Relaxed structures: P213 ZrOS(110) on Ia-3 Tm2O3(110)

3 cells of ZrOS(110) on 2 of Tm2O3(110), with [1-11] along [001]; the film is strained by +4.8% and +4.8% in the plane and −4.2% along its normal. The learned potential PET-MAD placed the film on the substrate, for up to three pairs of terminations. DFT then relaxed up to 6 Å on each side of the interface, with the rest of the substrate held and the rest of the film rigid, and the same atoms of each slab alone.

The interface (180 O, 60 S, 80 Tm and 60 Zr atoms), relaxed in r2SCAN+rVV10:
380
Lattice="5.9827 8.4608 0 -11.9654 8.4608 0 0 0 51.2" pbc="T T F"
Tm 1.668 5.014 6.849
O -3.689 7.803 6.819
O 5.285 7.803 6.819
O -6.941 9.199 6.848
O 2.033 9.199 6.848
Tm -1.323 13.475 6.849
O -5.137 5.029 6.877
O -8.128 13.489 6.877
O -0.47 5.386 7.025
O -3.462 13.846 7.025
Tm -1.702 7.145 7.1
Tm -7.704 11.302 7.055
Tm 1.27 11.302 7.055
Tm -4.693 15.605 7.1
O 1.955 2.964 7.16
O -2.62 3.212 7.236
O -1.036 11.425 7.16
O -5.611 11.673 7.236
Tm -4.797 9.613 7.272
Tm 4.177 9.613 7.272
Tm -4.68 6.427 8.48
Tm 4.294 6.427 8.48
O -9.728 8.384 8.531
O -0.754 8.384 8.531
O -7.016 6.209 8.629
O 1.958 6.209 8.629
O -0.494 2.21 8.796
Tm -1.48 4.199 8.764
Tm -7.505 8.436 8.834
Tm 1.469 8.436 8.834
O -3.485 10.671 8.796
Tm -4.471 12.66 8.764
O -2.508 6.216 8.895
O -5.5 14.677 8.895
Tm -10.314 10.462 9.131
Tm -1.34 10.462 9.131
O -8.007 10.636 9.124
O 0.967 10.636 9.124
O -5.294 8.523 9.155
O 3.68 8.523 9.155
Tm -1.324 7.247 10.538
Tm -4.316 15.708 10.538
O -2.515 3.179 10.597
O -4.966 5.509 10.572
O -5.506 11.639 10.597
O -7.957 13.97 10.572
O -0.474 5.143 10.673
O -3.466 13.604 10.673
Tm -1.331 1.317 10.754
Tm -7.275 5.575 10.78
Tm 1.699 5.575 10.78
Tm -4.322 9.778 10.754
O 2.008 3.395 10.863
O -8.143 7.704 10.915
O 0.832 7.704 10.915
O -11.14 9.246 10.938
O -2.165 9.246 10.938
O -0.984 11.856 10.863
Tm -4.669 3.314 11.003
Tm -7.66 11.775 11.003
O -5.141 8.456 12.349
O 3.833 8.456 12.349
Tm -1.693 4.37 12.428
O -2.279 6.58 12.434
Tm -4.685 12.831 12.428
O -5.271 15.041 12.434
O -8.262 10.254 12.585
O 0.712 10.254 12.585
Tm 1.496 2.115 12.67
Tm -4.487 6.346 12.67
Tm 4.487 6.346 12.67
Tm -1.496 10.576 12.67
O -0.712 2.437 12.755
O -3.703 10.898 12.755
O -6.694 6.111 12.907
O 2.28 6.111 12.907
Tm -7.28 8.321 12.913
Tm 1.694 8.321 12.913
O -3.833 4.235 12.991
O -6.825 12.696 12.991
Tm -1.298 0.918 14.26
O 2.149 3.448 14.337
O -0.842 5.007 14.346
Tm -4.289 9.379 14.26
O -0.842 11.909 14.337
O -3.833 13.468 14.346
O -10.985 9.292 14.422
O -2.01 9.292 14.422
Tm -1.694 7.123 14.502
Tm -7.676 11.354 14.502
Tm 1.298 11.354 14.502
Tm -4.685 15.584 14.502
O -8.518 7.547 14.582
O 0.457 7.547 14.582
Tm -7.676 5.428 14.745
Tm 1.298 5.428 14.745
O -3.972 7.221 14.659
O 5.002 7.221 14.659
O -6.439 9.521 14.667
O 2.535 9.521 14.667
O -3.703 4.143 16.013
O -6.694 12.604 16.013
O -0.981 2.071 16.098
Tm 1.298 2.255 16.092
O -3.972 10.532 16.098
Tm -1.694 10.716 16.092
O -6.439 6.487 16.249
O 2.535 6.487 16.249
Tm -1.496 4.23 16.334
Tm -7.478 8.461 16.334
Tm 1.496 8.461 16.334
Tm -4.487 12.691 16.334
O -8.518 10.435 16.419
O 0.457 10.435 16.419
Tm -4.289 6.206 16.576
O -2.01 6.39 16.57
Tm -7.28 14.667 16.576
O -5.002 14.851 16.57
O 0.712 4.318 16.655
O -2.279 12.779 16.655
Tm -4.289 3.033 17.924
Tm -7.28 11.494 17.924
O -8.518 7.4 18.001
O 0.457 7.4 18.001
O -10.985 9.701 18.009
O -2.01 9.701 18.009
O -6.439 9.374 18.086
O 2.535 9.374 18.086
Tm -1.298 1.337 18.166
Tm -7.28 5.568 18.166
Tm 1.694 5.568 18.166
O -3.972 7.63 18.246
O 5.002 7.63 18.246
Tm -4.289 9.798 18.166
O -2.149 3.453 18.322
O -5.141 5.012 18.331
O -5.141 11.914 18.322
O -8.132 13.473 18.331
Tm -10.668 7.543 18.408
Tm -1.693 7.543 18.408
O 0.866 4.178 19.616
O 0.672 10.821 19.715
Tm -7.64 8.589 19.789
Tm 1.279 8.583 19.793
O -8.178 10.778 19.82
O -2.205 12.707 19.782
O -2.334 5.997 19.86
Tm -4.519 6.358 19.996
Tm 4.492 6.356 20.019
O 2.31 6.667 20.019
Tm -1.522 10.548 20.029
Tm -10.455 10.567 20.005
O -5.258 14.559 20.013
O -6.727 6.654 20.119
O -0.677 1.762 20.216
Tm -1.265 4.107 20.16
O -9.794 8.449 20.274
O -0.897 8.453 20.288
O -3.756 10.343 20.288
Tm -4.339 12.571 20.333
Tm 1.674 5.161 21.511
O 2.188 9.344 21.584
O -7.983 13.412 21.593
O -2.477 3.291 21.697
Tm -7.249 5.13 21.667
O -5.02 5.054 21.707
O -3.963 7.644 21.744
Tm 1.407 11.335 21.659
Tm -1.816 7.018 21.816
Tm -7.703 11.321 21.848
O 2.076 3.029 21.904
O -0.437 5.313 21.889
O -6.75 9.276 21.875
Tm -4.608 15.789 21.903
Tm 4.286 9.588 21.995
O -0.773 11.424 22.007
O 5.145 7.489 22.077
O -5.5 11.836 22.132
Tm -4.574 9.714 22.243
O -3.503 13.903 22.156
O -9.406 8.861 22.992
O 2.11 6.556 23.059
O -0.914 8.344 23.136
O -0.358 2.149 23.218
Tm -4.646 6.38 23.429
O -3.228 10.962 23.358
Tm -1.493 4.088 23.476
O -2.644 5.88 23.541
Tm 4.062 5.947 23.476
O -6.913 6.324 23.462
Tm -7.465 8.307 23.68
Tm -1.149 10.282 23.782
Tm -10.366 10.591 23.849
Tm -4.227 12.756 23.79
Tm 0.62 7.424 24.288
O -5.03 8.443 24.262
O -8.873 12.205 24.454
O -2.666 2.772 24.648
O -6.103 13.696 24.561
O 0.635 9.504 24.869
S 0.262 4.741 25.304
S -9.976 7.133 25.386
S -2.368 9.635 25.91
S 3.175 6.655 25.993
S -5.284 3.833 26.065
S -7.294 9.392 26.084
O -10.323 10.402 26.054
O -2.542 12.988 26.064
O -0.285 7.459 26.292
Zr -4.833 8.704 26.271
Zr 2.515 3.857 26.417
Zr -6.342 14.343 26.427
Zr -2.92 2.986 26.479
Zr -7.8 6.356 26.712
O -5.676 6.785 26.658
Zr 0.25 9.409 26.834
O -7.388 12.556 26.865
O 2.406 9.557 27.006
O -2.543 4.939 27.196
O -4.692 10.592 27.171
O -6.318 16.276 27.206
Zr -10.479 8.871 27.372
Zr -0.612 5.897 27.491
Zr -2.716 11.543 27.493
S -0.875 2.124 27.98
O 1.161 4.852 28.025
Zr -4.465 5.547 27.963
O -8.86 7.573 28.047
S -3.06 7.667 28.032
Zr 3.714 8.379 28.014
Zr -6.455 11.203 28.054
S -4.781 13.321 28.125
O -0.915 10.543 28.176
S -9.12 10.861 28.671
S -7.209 5.138 28.77
S 0.784 7.96 28.882
S -4.116 3.108 29.284
S 3.914 5.942 29.292
S -6.152 8.714 29.291
Zr 1.421 4.426 30.002
S -1.102 5.128 30.002
O -4.439 6.05 29.994
S -11.049 8.001 29.972
O 3.637 8.909 29.993
S -3.157 10.772 30.026
O -6.38 11.729 30.023
Zr -8.565 7.251 30.064
Zr -0.602 10.04 30.114
Zr -1.658 2.409 30.549
Zr -3.691 8.011 30.551
Zr -5.651 13.695 30.592
O 0.434 2.655 30.743
O -1.56 8.295 30.743
O -3.554 13.936 30.743
O 1.495 6.199 31.177
O -8.476 9.02 31.177
O -0.499 11.84 31.177
Zr -4.669 4.503 31.365
Zr 3.308 7.324 31.365
Zr -6.663 10.144 31.365
Zr -0.379 6.958 31.845
Zr -10.35 9.778 31.845
Zr -2.373 12.598 31.845
O -2.891 3.427 31.941
S -6.843 6.287 31.904
O -4.885 9.068 31.941
S 1.133 9.108 31.904
S -8.838 11.928 31.904
O -6.879 14.708 31.941
S -1.195 0.948 32.582
S -3.189 6.589 32.582
S -5.184 12.229 32.582
S -0.164 4.493 33.197
S -10.135 7.313 33.197
S -2.158 10.133 33.197
O -0.404 7.486 33.84
O -10.375 10.306 33.84
O -2.398 13.127 33.84
Zr -2.573 3.009 33.936
S -5.098 3.728 33.878
S 2.879 6.549 33.878
Zr -4.567 8.649 33.936
S -7.093 9.369 33.878
Zr -6.561 14.29 33.936
Zr 2.303 3.795 34.418
Zr -7.668 6.615 34.418
Zr 0.309 9.435 34.418
O -5.549 6.885 34.61
O 2.428 9.705 34.61
O -7.543 12.525 34.61
O -2.493 4.789 35.044
O -4.488 10.43 35.044
O -6.482 16.07 35.044
Zr -0.681 5.914 35.232
Zr -10.652 8.734 35.232
Zr -2.675 11.554 35.232
Zr -4.367 5.548 35.712
Zr 3.61 8.368 35.712
Zr -6.361 11.188 35.712
S -0.861 2.057 35.771
O 1.098 4.837 35.808
O -8.874 7.658 35.808
S -2.855 7.697 35.771
O -0.897 10.478 35.808
S -4.849 13.338 35.771
S -7.178 5.178 36.448
S 0.799 7.999 36.448
S -9.172 10.819 36.448
S -4.152 3.083 37.064
S 3.825 5.903 37.064
S -6.146 8.723 37.064
S -1.11 5.138 37.745
O -4.392 6.076 37.706
S -11.081 7.959 37.745
O 3.585 8.896 37.706
S -3.104 10.779 37.745
O -6.386 11.716 37.706
Zr 1.416 4.419 37.803
Zr -8.555 7.239 37.803
Zr -0.578 10.059 37.803
Zr -1.686 2.385 38.285
Zr -3.68 8.025 38.285
Zr -5.674 13.666 38.285
O 0.434 2.655 38.476
O -1.56 8.295 38.476
O -3.554 13.936 38.476
O 1.495 6.199 38.911
O -8.476 9.02 38.911
O -0.499 11.84 38.911
Zr -4.669 4.503 39.098
Zr 3.308 7.324 39.098
Zr -6.663 10.144 39.098
Zr -0.358 6.985 39.579
Zr -10.329 9.806 39.579
Zr -2.352 12.626 39.579
O -2.86 3.435 39.65
S -6.868 6.296 39.655
O -4.854 9.075 39.65
S 1.109 9.117 39.655
S -8.862 11.937 39.655
O -6.849 14.716 39.65
S -1.185 0.919 40.368
S -3.179 6.559 40.368
S -5.173 12.2 40.368
S -0.191 4.494 40.862
S -10.162 7.314 40.862
S -2.185 10.134 40.862
S -5.026 3.755 41.579
S 2.951 6.575 41.579
O -0.364 7.486 41.609
S -7.02 9.395 41.579
O -10.335 10.306 41.609
O -2.358 13.126 41.609
Zr -2.443 3.099 41.654
Zr -4.437 8.739 41.654
Zr -6.431 14.38 41.654
O -5.552 7.087 42.228
O 2.425 9.908 42.228
O -7.547 12.728 42.228
Zr 2.258 3.839 42.284
Zr -7.713 6.659 42.284
Zr 0.264 9.479 42.284
O -2.419 4.699 42.933
Zr -0.614 5.892 42.894
Zr -10.585 8.712 42.894
O -4.414 10.34 42.933
Zr -2.608 11.532 42.894
O -6.408 15.98 42.933
Zr -4.391 5.706 43.086
Zr 3.586 8.527 43.086
Zr -6.386 11.347 43.086
O 1 4.89 43.435
O -8.971 7.71 43.435
O -0.994 10.53 43.435
S -0.855 1.906 43.694
S -2.849 7.547 43.694
S -4.843 13.187 43.694
S -6.71 5.254 44.173
S 1.267 8.074 44.173
S -8.704 10.894 44.173

The strained slab of P213 ZrOS(110) alone (60 O, 60 S and 60 Zr atoms), relaxed in r2SCAN+rVV10:
180
Lattice="5.9827 8.4608 0 -11.9654 8.4608 0 0 0 32" pbc="T T F"
S -0.572 4.216 6.676
S -2.564 9.857 6.677
S -4.559 15.498 6.677
S -5.026 3.617 7.163
S 2.952 6.437 7.163
S -7.019 9.258 7.163
O -0.355 7.558 7.392
O -10.326 10.38 7.392
O -2.349 13.2 7.392
Zr -2.652 3.151 7.744
Zr -4.646 8.792 7.744
Zr -6.64 14.432 7.744
Zr 2.254 3.728 7.927
Zr -7.717 6.549 7.927
O -5.574 6.762 7.904
Zr 0.259 9.369 7.927
O 2.402 9.582 7.903
O -7.568 12.402 7.904
Zr -0.682 5.967 8.537
Zr -10.653 8.788 8.537
Zr -2.675 11.608 8.537
O -2.626 4.933 8.608
O 5.351 7.754 8.607
O -4.619 10.574 8.607
O 1.065 4.797 9.216
Zr -4.543 5.522 9.167
O -8.906 7.618 9.217
Zr 3.433 8.342 9.166
O -0.929 10.438 9.217
Zr -6.537 11.163 9.167
S -0.941 2.016 9.251
S -2.935 7.657 9.251
S -4.929 13.297 9.251
S -7.163 5.184 9.968
S 0.814 8.004 9.968
S -9.157 10.825 9.968
S -4.149 3.026 10.467
S 3.828 5.847 10.467
S -6.143 8.667 10.467
Zr 1.387 4.41 11.239
S -1.102 5.139 11.17
O -4.41 6.034 11.18
Zr -8.585 7.231 11.239
S -11.073 7.96 11.17
O 3.567 8.854 11.18
Zr -0.608 10.051 11.239
S -3.096 10.78 11.17
O -6.404 11.674 11.18
Zr -1.681 2.363 11.746
Zr -3.675 8.003 11.746
Zr -5.67 13.644 11.746
O 0.428 2.636 11.919
O -1.566 8.277 11.919
O -3.56 13.917 11.919
O 1.489 6.181 12.353
O -8.482 9.001 12.353
O -0.505 11.822 12.353
Zr -4.675 4.485 12.541
Zr 3.302 7.306 12.541
Zr -6.669 10.126 12.541
Zr -0.384 6.939 13.021
Zr -10.356 9.76 13.021
Zr -2.379 12.58 13.021
O -2.897 3.409 13.117
S -6.849 6.269 13.08
O -4.891 9.05 13.117
S 1.128 9.089 13.08
S -8.843 11.91 13.08
O -6.885 14.69 13.117
S -1.201 0.93 13.758
S -3.195 6.57 13.758
S -5.189 12.211 13.758
S -0.169 4.474 14.373
S -10.14 7.295 14.373
S -2.163 10.115 14.373
O -0.409 7.468 15.016
O -10.38 10.288 15.016
O -2.403 13.108 15.016
Zr -2.578 2.99 15.112
S -5.104 3.71 15.054
S 2.873 6.53 15.054
Zr -4.572 8.631 15.112
S -7.098 9.351 15.054
Zr -6.567 14.271 15.112
Zr 2.297 3.777 15.594
Zr -7.674 6.597 15.594
Zr 0.303 9.417 15.594
O -5.554 6.867 15.786
O 2.423 9.687 15.786
O -7.548 12.507 15.786
O -2.499 4.771 16.22
O -4.493 10.411 16.22
O -6.487 16.052 16.22
Zr -0.686 5.895 16.408
Zr -10.657 8.716 16.408
Zr -2.68 11.536 16.408
S -0.866 2.039 16.947
Zr -4.373 5.529 16.888
S -2.861 7.679 16.947
Zr 3.604 8.35 16.888
Zr -6.367 11.17 16.888
S -4.855 13.32 16.947
O 1.092 4.819 16.984
O -8.879 7.639 16.984
O -0.902 10.46 16.984
S -7.184 5.16 17.624
S 0.794 7.981 17.624
S -9.178 10.801 17.624
S -4.158 3.064 18.24
S 3.819 5.885 18.24
S -6.152 8.705 18.24
S -1.115 5.12 18.921
O -4.398 6.058 18.883
S -11.086 7.94 18.921
O 3.579 8.878 18.883
S -3.11 10.761 18.921
O -6.392 11.698 18.883
Zr 1.41 4.401 18.979
Zr -8.561 7.221 18.979
Zr -0.584 10.041 18.979
Zr -1.691 2.366 19.461
Zr -3.686 8.007 19.461
Zr -5.68 13.648 19.461
O 0.428 2.636 19.652
O -1.566 8.277 19.652
O -3.56 13.917 19.652
O 1.489 6.181 20.087
O -8.482 9.001 20.087
O -0.505 11.822 20.087
Zr -4.675 4.485 20.274
Zr 3.302 7.306 20.274
Zr -6.669 10.126 20.274
O -2.866 3.417 20.826
S -6.873 6.278 20.831
Zr -0.364 6.967 20.755
O -4.86 9.057 20.826
S 1.104 9.098 20.831
Zr -10.335 9.787 20.755
S -8.867 11.919 20.831
Zr -2.358 12.608 20.755
O -6.854 14.698 20.826
S -1.19 0.901 21.544
S -3.184 6.541 21.544
S -5.179 12.182 21.544
S -0.196 4.476 22.038
S -10.167 7.296 22.038
S -2.19 10.116 22.038
Zr -2.448 3.08 22.83
S -5.032 3.737 22.755
S 2.945 6.557 22.755
O -0.37 7.468 22.785
Zr -4.442 8.721 22.83
S -7.026 9.377 22.755
O -10.341 10.288 22.785
O -2.364 13.108 22.785
Zr -6.437 14.362 22.83
O -5.558 7.069 23.404
O 2.419 9.889 23.404
O -7.552 12.71 23.404
Zr 2.252 3.821 23.46
Zr -7.719 6.641 23.46
Zr 0.258 9.461 23.46
O -2.425 4.681 24.108
Zr -0.619 5.874 24.07
Zr -10.591 8.694 24.07
O -4.419 10.321 24.108
Zr -2.614 11.514 24.07
O -6.413 15.962 24.108
Zr -4.397 5.688 24.262
Zr 3.58 8.508 24.262
Zr -6.391 11.329 24.262
O 0.995 4.872 24.611
O -8.976 7.692 24.611
O -0.999 10.512 24.611
S -0.86 1.888 24.87
S -2.855 7.529 24.87
S -4.849 13.169 24.87
S -6.716 5.236 25.349
S 1.261 8.056 25.349
S -8.71 10.876 25.349

The interface (180 O, 60 S, 80 Tm and 60 Zr atoms), relaxed in r2SCAN+rVV10:
380
Lattice="5.9827 8.4608 0 -11.9654 8.4608 0 0 0 51.2" pbc="T T F"
O 0.817 4.177 6.766
O -8.184 10.794 6.819
O 0.79 10.794 6.819
O -2.175 12.638 6.766
Tm -7.698 8.677 6.93
Tm 1.276 8.677 6.93
O -2.429 5.836 6.966
O -6.585 6.799 6.988
O 2.389 6.799 6.988
O -5.421 14.296 6.966
Tm 1.495 2.155 7.115
Tm -1.497 10.616 7.115
Tm -4.451 6.399 7.174
Tm 4.523 6.399 7.174
O -0.697 1.856 7.332
Tm -1.257 4.062 7.325
O -3.688 10.317 7.332
Tm -4.248 12.523 7.325
O -9.724 8.464 7.386
O -0.75 8.464 7.386
Tm -7.299 5.228 8.501
Tm 1.675 5.228 8.501
O -5.02 5.115 8.783
Tm -1.66 7.125 8.848
O -3.829 7.646 8.777
O 5.145 7.646 8.777
O -6.838 9.208 8.815
O 2.136 9.208 8.815
O -8.012 13.576 8.783
Tm -4.651 15.586 8.848
Tm -7.668 11.376 8.903
Tm 1.306 11.376 8.903
O 1.999 2.999 9.066
O -2.516 3.315 9.072
O -0.471 5.265 9.054
O -0.993 11.459 9.066
O -5.507 11.776 9.072
O -3.462 13.726 9.054
Tm -1.647 1.216 9.185
Tm -4.638 9.677 9.185
O -9.704 8.374 10.496
O -0.73 8.374 10.496
O -6.992 6.26 10.565
O 1.982 6.26 10.565
Tm -4.69 6.454 10.605
Tm 4.284 6.454 10.605
O -0.456 2.254 10.77
Tm -1.48 4.241 10.834
Tm -7.481 8.455 10.846
Tm 1.493 8.455 10.846
O -3.448 10.715 10.77
Tm -4.471 12.702 10.834
O -2.518 6.208 10.905
O -5.51 14.668 10.905
O -7.979 10.663 11.05
O 0.995 10.663 11.05
Tm -10.263 10.464 11.064
Tm -1.289 10.464 11.064
O -5.25 8.521 11.165
O 3.724 8.521 11.165
Tm -10.272 7.263 12.498
Tm -1.298 7.263 12.498
O -2.535 3.17 12.575
O -5.002 5.47 12.584
O -5.526 11.631 12.575
O -7.993 13.931 12.584
Tm -1.298 1.337 12.74
O -0.456 5.144 12.66
Tm -7.28 5.568 12.74
Tm 1.694 5.568 12.74
Tm -4.289 9.798 12.74
O -3.448 13.605 12.66
O 2.011 3.399 12.82
O -0.981 11.86 12.82
O -8.132 7.684 12.896
O 0.842 7.684 12.896
O -11.123 9.243 12.905
O -2.149 9.243 12.905
Tm -4.685 3.313 12.982
Tm -7.676 11.774 12.982
Tm -1.693 4.37 14.329
O -2.279 6.58 14.336
O -5.141 8.456 14.251
O 3.833 8.456 14.251
Tm -4.685 12.831 14.329
O -5.271 15.041 14.336
O -8.262 10.254 14.487
O 0.712 10.254 14.487
Tm 1.496 2.115 14.572
Tm -4.487 6.346 14.572
Tm 4.487 6.346 14.572
Tm -1.496 10.576 14.572
O -0.712 2.437 14.657
O -3.703 10.898 14.657
O -6.694 6.111 14.808
O 2.28 6.111 14.808
Tm -7.28 8.321 14.814
Tm 1.694 8.321 14.814
O -3.833 4.235 14.893
O -6.825 12.696 14.893
Tm -1.298 0.918 16.161
O 2.149 3.448 16.239
O -0.842 5.007 16.247
Tm -4.289 9.379 16.161
O -0.842 11.909 16.239
O -3.833 13.468 16.247
O -10.985 9.292 16.324
O -2.01 9.292 16.324
Tm -1.694 7.123 16.404
Tm -7.676 11.354 16.404
Tm 1.298 11.354 16.404
Tm -4.685 15.584 16.404
O -8.518 7.547 16.483
O 0.457 7.547 16.483
Tm -7.676 5.428 16.646
Tm 1.298 5.428 16.646
O -3.972 7.221 16.56
O 5.002 7.221 16.56
O -6.439 9.521 16.568
O 2.535 9.521 16.568
O -3.703 4.143 17.914
O -6.694 12.604 17.914
O -0.981 2.071 17.999
Tm 1.298 2.255 17.993
O -3.972 10.532 17.999
Tm -1.694 10.716 17.993
Tm -1.496 4.23 18.235
O -6.439 6.487 18.151
O 2.535 6.487 18.151
Tm -7.478 8.461 18.235
Tm 1.496 8.461 18.235
Tm -4.487 12.691 18.235
O -8.518 10.435 18.32
O 0.457 10.435 18.32
Tm -4.289 6.206 18.478
O -2.01 6.39 18.472
Tm -7.28 14.667 18.478
O -5.002 14.851 18.472
O 0.712 4.318 18.557
O -2.279 12.779 18.557
Tm -4.277 3.04 19.806
Tm -7.296 11.507 19.841
O -8.513 7.39 19.913
O 0.467 7.377 19.874
O 2.571 9.386 19.85
O -2.05 9.685 19.882
Tm 1.731 5.558 20.039
O -6.472 9.387 20.001
Tm -4.315 9.777 20.011
Tm -7.246 5.568 20.084
O -3.976 7.627 20.14
O 5.051 7.67 20.102
O -10.995 9.775 20.066
Tm -1.333 1.377 20.191
O -5.136 5.018 20.172
O -8.122 13.493 20.185
O -2.08 3.47 20.256
Tm -10.663 7.548 20.31
Tm -1.696 7.55 20.277
O -5.147 11.93 20.255
Tm 1.35 8.609 21.532
O 0.558 10.72 21.451
O 1.033 4.202 21.671
Tm -7.666 8.565 21.687
O -8.289 10.849 21.735
O -2.125 12.725 21.663
O -2.201 6.06 21.764
O -5.204 14.467 21.84
Tm -4.391 6.251 21.928
Tm 4.487 6.395 21.876
O 2.309 6.716 21.935
Tm -1.532 10.553 21.869
Tm -10.45 10.51 22.032
Tm -1.114 4.207 22.12
O -6.632 6.662 22.056
O -3.743 10.343 22.06
O -0.798 8.49 22.214
Tm -4.224 12.539 22.171
O -9.799 8.404 22.288
O -0.598 2.12 22.515
O 2.757 9.776 22.643
O -4.943 4.632 23.133
O -7.945 13.436 23.335
O 5.206 7.792 23.354
O -6.766 9.389 23.419
Tm 1.775 5.289 23.458
Tm 1.187 11.077 23.53
Tm -1.082 13.447 23.523
O -0.361 5.482 23.622
O -3.639 7.525 23.593
Tm -4.739 9.335 23.632
Tm -1.5 7.232 23.713
Tm -7.519 11.429 23.676
Tm -4.82 15.561 23.683
O -0.962 11.331 23.827
O -5.229 11.706 24.038
Tm 4.224 9.53 24.057
O -3.374 13.63 24.089
O -9.632 11.733 24.402
O -3.061 2.939 24.937
S 1.42 8.493 25.062
S -10.35 9.122 25.513
Zr -4.155 12.404 25.645
O -1.479 8.06 25.966
S -4.063 9.538 26.02
S -5.348 5.657 26.062
S 0.802 5.564 26.211
O 4.426 8.498 26.167
S -5.447 14.428 26.154
O -7.362 8.369 26.279
Zr 2.069 3.424 26.357
Zr -3.784 3.678 26.54
O -8.386 13.489 26.717
O -2.425 13.585 26.682
O -2.329 5.164 26.832
Zr 2.966 7.114 26.767
Zr -3.088 7.178 26.839
Zr -8.886 7.187 26.883
O 0.425 11.122 27.002
O -5.774 11.533 26.977
O 0.3 2.771 27.202
Zr -0.098 9.076 27.234
Zr -0.084 0.642 27.459
Zr -6.091 9.279 27.48
Zr -0.904 12.818 27.909
Zr -0.787 4.415 28.003
O 1.607 7.986 28.034
S -2.275 10.748 28.023
Zr -6.833 12.922 27.97
S -2.372 2.271 28.104
S -8.378 10.716 28.06
O -4.481 7.887 28.191
O -10.348 7.952 28.165
S -1.486 7.243 28.777
S 4.486 7.161 28.79
S -7.46 7.128 28.881
S -4.46 4.911 29.266
S 1.544 5.004 29.332
S -4.461 13.47 29.317
S 0.56 1.478 30.007
O -1.362 4.274 29.984
S 0.577 9.915 29.951
S -5.414 9.986 30
O -7.362 12.699 29.989
O -1.365 12.726 29.97
Zr -9.863 7.808 30.13
Zr -3.885 7.848 30.121
Zr 2.084 7.841 30.076
Zr -2.955 11.411 30.517
Zr -2.998 2.925 30.568
Zr -8.965 11.397 30.577
O -8.521 9.313 30.748
O -2.539 9.313 30.748
O 3.444 9.313 30.748
O -5.527 7.132 31.182
O 0.456 7.132 31.182
O -5.527 15.592 31.182
Zr -5.983 5.048 31.37
Zr 0 5.048 31.37
Zr -5.983 13.508 31.37
Zr -6.867 8.646 31.85
Zr -0.884 8.646 31.85
Zr 5.099 8.646 31.85
O -4.375 3.73 31.946
O 1.607 3.73 31.946
S -8.39 6.503 31.909
S -2.407 6.503 31.909
S 3.576 6.503 31.909
O -4.375 12.191 31.946
S -1.473 2.958 32.587
S -7.455 11.418 32.587
S -1.473 11.418 32.587
S -10.454 9.264 33.202
S -4.471 9.264 33.202
S 1.512 9.264 33.202
O -7.373 8.493 33.845
O -1.39 8.493 33.845
O 4.592 8.493 33.845
Zr -3.875 3.569 33.941
Zr 2.108 3.569 33.941
S -5.395 5.711 33.883
S 0.588 5.711 33.883
Zr -3.875 12.03 33.941
S -5.395 14.171 33.883
Zr -8.973 7.172 34.423
Zr -2.991 7.172 34.423
Zr 2.992 7.172 34.423
O -2.538 5.083 34.615
O 3.444 5.083 34.615
O -2.538 13.544 34.615
O 0.456 2.901 35.049
O -5.527 11.362 35.049
O 0.456 11.362 35.049
Zr 0 0.817 35.237
Zr -5.983 9.278 35.237
Zr 0 9.278 35.237
Zr -0.884 4.415 35.717
Zr -6.867 12.876 35.717
Zr -0.884 12.876 35.717
S -2.407 2.273 35.776
O -10.358 7.96 35.813
O -4.375 7.96 35.813
O 1.607 7.96 35.813
S -8.39 10.734 35.776
S -2.407 10.734 35.776
S -7.456 7.188 36.453
S -1.473 7.188 36.453
S 4.51 7.188 36.453
S -4.471 5.034 37.069
S 1.512 5.034 37.069
S -4.471 13.495 37.069
S 0.588 1.48 37.75
O -1.39 4.262 37.711
S -5.395 9.941 37.75
S 0.588 9.941 37.75
O -7.373 12.723 37.711
O -1.39 12.723 37.711
Zr -9.857 7.8 37.808
Zr -3.875 7.8 37.808
Zr 2.108 7.8 37.808
Zr -2.991 2.941 38.29
Zr -8.973 11.402 38.29
Zr -2.991 11.402 38.29
O -8.521 9.313 38.481
O -2.539 9.313 38.481
O 3.444 9.313 38.481
O -5.527 7.132 38.916
O 0.456 7.132 38.916
O -5.527 15.592 38.916
Zr -5.983 5.048 39.103
Zr 0 5.048 39.103
Zr -5.983 13.508 39.103
Zr -6.886 8.617 39.584
Zr -0.903 8.617 39.584
Zr 5.08 8.617 39.584
O -4.372 3.699 39.655
O 1.611 3.699 39.655
S -8.406 6.523 39.66
S -2.423 6.523 39.66
S 3.559 6.523 39.66
O -4.372 12.159 39.655
S -1.442 2.957 40.373
S -7.425 11.418 40.373
S -1.442 11.418 40.373
S -10.463 9.289 40.867
S -4.481 9.289 40.867
S 1.502 9.289 40.867
S -5.396 5.634 41.584
S 0.587 5.634 41.584
O -7.36 8.456 41.614
O -1.377 8.456 41.614
O 4.606 8.456 41.614
S -5.396 14.095 41.584
Zr -3.916 3.417 41.659
Zr 2.066 3.417 41.659
Zr -3.916 11.878 41.659
O -2.731 5.019 42.233
O 3.252 5.019 42.233
O -2.731 13.48 42.233
Zr -9.03 7.199 42.289
Zr -3.047 7.199 42.289
Zr 2.935 7.199 42.289
Zr 0.043 0.761 42.899
O 0.565 2.861 42.938
Zr -5.94 9.222 42.899
Zr 0.043 9.222 42.899
O -5.417 11.322 42.938
O 0.565 11.322 42.938
Zr -1.042 4.385 43.09
Zr -7.024 12.846 43.09
Zr -1.042 12.846 43.09
O -10.44 8.034 43.44
O -4.457 8.034 43.44
O 1.525 8.034 43.44
S -2.263 2.317 43.699
S -8.245 10.778 43.699
S -2.263 10.778 43.699
S -7.371 6.722 44.178
S -1.388 6.722 44.178
S 4.595 6.722 44.178
